Relaxed surfaces of La3AlS6 (Cmc21)

Miller indices refer to the conventional cell with roughly a = 11.2 Å, b = 13.9 Å, c = 6.7 Å. A slab's termination, or an adsorbate's site, needn't be the most stable one. Unless it was free, the lattice is the bulk crystal's, which may come from another functional.

A (110) slab (4 Al, 12 La and 24 S atoms), relaxed in r2SCAN+rVV10:
40
Lattice="6.6989 0 0 0 8.8918 0 0 0 31.6246" pbc="T T F"
S 4.64 1.475 7.849
S 4.772 5.665 8.408
S 1.393 5.824 8.534
La 3.218 7.91 8.587
La 3.029 3.647 9.04
S 1.372 1.166 9.591
Al 5.817 1.287 9.736
La 6.333 5.812 10.668
S 4.911 8.393 10.813
S 5.086 2.987 11.097
S 1.766 3.935 11.863
La 2.885 1.129 12.257
S 1.593 7.415 12.286
Al 2.629 5.607 13.162
S 4.86 5.791 13.336
La 6.255 3.3 13.977
S 4.784 0.91 14.27
S 1.439 1.348 14.644
La 0.008 7.756 14.861
S 1.546 5.21 15.1
S 4.896 3.682 16.524
La 3.357 1.136 16.764
S 4.789 7.544 16.981
S 1.434 7.982 17.355
La 2.906 5.591 17.648
S 1.511 3.1 18.289
Al 5.978 3.285 18.462
S 4.942 1.477 19.338
La 6.234 7.763 19.368
S 5.116 4.957 19.762
S 1.737 5.905 20.527
S 1.561 0.499 20.812
La 2.984 3.08 20.956
Al 2.468 7.605 21.889
S 4.721 7.725 22.034
La 6.379 5.244 22.585
La 6.567 0.982 23.038
S 4.742 3.068 23.091
S 1.422 3.227 23.216
S 1.291 7.417 23.775

A (110) slab (4 Al, 12 La and 24 S atoms), relaxed in r2SCAN+rVV10:
40
Lattice="6.6989 0 0 0 8.8918 0 0 0 32.253" pbc="T T F"
S 1.778 3.675 7.962
S 1.521 7.378 8.307
La 2.64 1.015 8.424
Al 2.566 5.515 9.09
S 4.777 5.763 9.255
S 4.797 0.976 10.004
La 6.291 3.478 9.952
S 1.329 1.32 10.742
La 6.65 7.672 10.804
S 1.524 5.217 11.118
S 4.894 3.668 12.497
La 3.375 1.122 12.701
S 4.797 7.562 12.968
S 1.448 7.976 13.337
La 2.915 5.598 13.632
S 1.5 3.06 14.265
Al 5.959 3.268 14.438
S 4.887 1.46 15.258
La 6.278 7.797 15.38
S 5.11 4.936 15.75
S 1.761 5.873 16.503
La 2.928 3.012 16.873
S 1.537 0.457 16.995
Al 2.61 7.542 17.815
S 4.849 7.749 17.988
La 6.264 5.211 18.621
S 4.797 2.834 18.916
S 1.448 3.247 19.285
La 0.025 0.795 19.552
S 1.545 7.141 19.757
S 4.873 5.592 21.135
La 3.301 3.137 21.449
S 4.678 0.598 21.511
S 1.448 0.941 22.249
La 2.942 7.332 22.301
S 1.427 5.046 22.998
Al 5.915 5.294 23.163
La 5.989 0.902 23.829
S 4.87 3.431 23.946
S 5.128 7.134 24.291

A (221) slab (6 Al, 18 La and 36 S atoms), relaxed in r2SCAN+rVV10 with the first 20 atoms held:
60
Lattice="8.8918 0 0 1.9174 15.9652 0 0 0 25.8641" pbc="T T F"
S 4.936 3.599 11.463
S 9.926 15.221 11.485
S 1.471 3.153 11.774
Al 7.526 8.257 12.003
La 5.6 0.614 12.054
S 9.338 6.92 12.119
S 2.801 10.687 12.323
La 7.799 4.386 12.393
S 5.873 6.819 12.654
La 9.682 12.665 12.796
Al 3.283 3.593 13.042
La 3.01 7.989 12.992
La 1.127 0.496 13.098
S 7.738 10.227 13.077
La 5.209 11.761 13.331
S 7.112 14.049 13.437
S 7.535 1.86 13.626
S 3.274 13.704 13.826
S 3.697 1.645 14.1
S 3.071 5.377 14.401
S 9.903 9.509 7.807
S 7.112 13.796 7.878
S 3.341 13.503 8.147
S 0.535 1.404 8.203
S 2.969 5.03 8.497
La 7.631 10.995 8.56
Al 7.729 2.574 8.825
La 9.736 14.818 8.776
S 5.946 1.333 9.042
La 0.948 7.055 9.209
Al 5.281 13.876 9.241
S 7.762 4.719 9.282
La 2.994 2.415 9.42
La 2.915 10.92 9.493
S 7.138 8.347 9.734
La 5.182 6.106 9.875
S 9.448 12.258 10.02
S 3.35 8.131 10.134
S 5.556 11.895 10.367
S 5.043 15.716 10.632
S 4.911 9.191 15.038
S 7.933 4.903 15.054
S 1.383 8.768 15.216
Al 7.418 13.997 15.694
S 9.267 12.644 15.756
La 5.552 6.245 16.034
La 7.777 10.051 16.031
S 0.964 0.294 16.095
S 5.854 12.419 16.196
La 7.714 2.345 16.445
Al 3.183 9.189 16.605
La 3.055 13.385 16.567
La 1.048 6.173 16.656
S 7.467 15.935 16.779
La 3.303 1.907 16.89
S 5.373 3.696 17.275
S 7.609 7.673 17.361
S 1.116 3.518 17.651
S 3.466 7.255 17.703
S 2.836 10.973 17.811

A (021) slab (6 Al, 18 La and 36 S atoms), relaxed in r2SCAN+rVV10 with the first 29 atoms held:
60
Lattice="11.1369 0 0 -5.5684 9.6401 0 0 0 30.0889" pbc="T T F"
S -1.789 3.544 12.637
S 1.789 3.544 12.637
S 5.568 3.954 12.634
La 0 1.29 12.823
S -1.777 8.09 13.009
S 1.777 8.09 13.009
Al 0 9.471 13.148
La 0 5.698 13.222
S 5.568 7.822 13.194
S 5.568 1.189 14.945
La 3.501 3.318 14.87
La 7.636 3.318 14.87
S 1.777 0.996 15.207
S 9.36 0.996 15.207
La -3.501 7.674 15.318
La 3.501 7.674 15.318
S -1.789 5.435 15.468
S 1.789 5.435 15.468
S 5.568 5.418 15.878
Al 0 1.087 16.591
S -1.789 8.199 17.454
S 1.789 8.199 17.454
S 5.568 8.609 17.452
La 0 5.946 17.64
S 3.791 3.105 17.826
S 7.346 3.105 17.826
La 5.568 0.713 18.039
S 0 2.836 18.011
Al 5.568 4.485 17.965
S -3.735 8.383 7.75
S 3.735 8.383 7.75
S -1.765 3.426 8.194
S 1.765 3.426 8.194
La 5.568 6.289 8.232
La 0 0.883 8.417
S 5.568 3.486 8.53
Al 0 4.461 8.858
S 0 6.307 10.067
La -2.208 8.291 10.056
La 2.208 8.291 10.056
La 3.542 3.031 10.424
La 7.595 3.031 10.424
S 3.78 6.01 10.498
S 7.357 6.01 10.498
S 1.753 0.781 10.641
S 9.384 0.781 10.641
S 5.568 0.682 10.963
Al 5.568 6.054 11.848
La -3.549 8.047 19.615
La 3.549 8.047 19.615
S 5.568 5.893 19.702
La 2.003 2.477 20.109
La 9.134 2.477 20.109
S -1.86 5.599 20.073
S 1.86 5.599 20.073
S 3.761 0.449 20.359
S 7.376 0.449 20.359
S 0 0.289 20.551
Al 0 5.189 21.107
S 0 3.331 22.157

A (131) slab (6 Al, 18 La and 36 S atoms), relaxed in r2SCAN+rVV10 with the first 20 atoms held:
60
Lattice="11.1328 0 0 -1.5396 12.9048 0 0 0 25.8747" pbc="T T F"
S 8.606 5.085 11.42
S 7.648 11.515 11.656
La 5.897 3.985 11.982
S 3.101 4.377 11.985
Al 9.732 10.779 12.101
S 3.705 9.275 12.156
La 2.125 1.797 12.38
S 10.384 2.229 12.569
S 9.426 8.659 12.805
La 6.465 9.056 12.875
La 7.965 0.663 13.319
Al 9.575 4.216 13.261
S 5.495 6.401 13.312
La 2.649 6.862 13.327
S -0.224 12.081 13.515
S 4.977 1.486 13.59
La 2.653 11.379 13.716
S -0.043 5.558 14.252
S 5.343 11.209 14.429
S 7.74 3.554 14.455
S 4.243 1.204 7.713
S 10.215 0.561 7.98
S 3.567 7.681 8.086
La 1.861 0.181 8.543
S -0.426 5.271 8.522
S 4.675 11.243 8.755
Al 5.411 7.044 9.034
La 7.417 11.256 8.955
S 5.411 4.906 9.26
La 2.368 5.173 9.347
Al 5.389 0.349 9.392
La 9.717 2.904 9.702
S 7.037 8.383 9.673
S 1.361 2.511 9.759
La 2.452 9.689 9.81
S -0.669 10.449 9.825
La 9.767 7.328 10.204
S 7.037 1.545 10.497
S 1.314 7.309 10.818
S 2.135 12.52 10.817
S 1.738 8.979 15.108
S 2.028 2.523 15.21
S 7.393 8.342 15.399
Al 4.134 1.768 15.736
S 9.023 0.33 15.914
S 3.201 5.737 15.905
La 10.146 8.071 15.926
La 6.025 6.007 16.148
S 2.156 12.569 16.37
La 0.77 0.162 16.452
Al 2.71 7.774 16.832
La 6.649 10.532 16.826
La 0.712 4.62 16.879
S 5.426 3.073 17.049
S 8.877 5.493 17.146
La 8.278 2.764 17.16
S 9.406 10.495 17.242
S 4.735 8.391 17.549
S 0.882 7.247 17.997
S -0.211 2.282 18.085
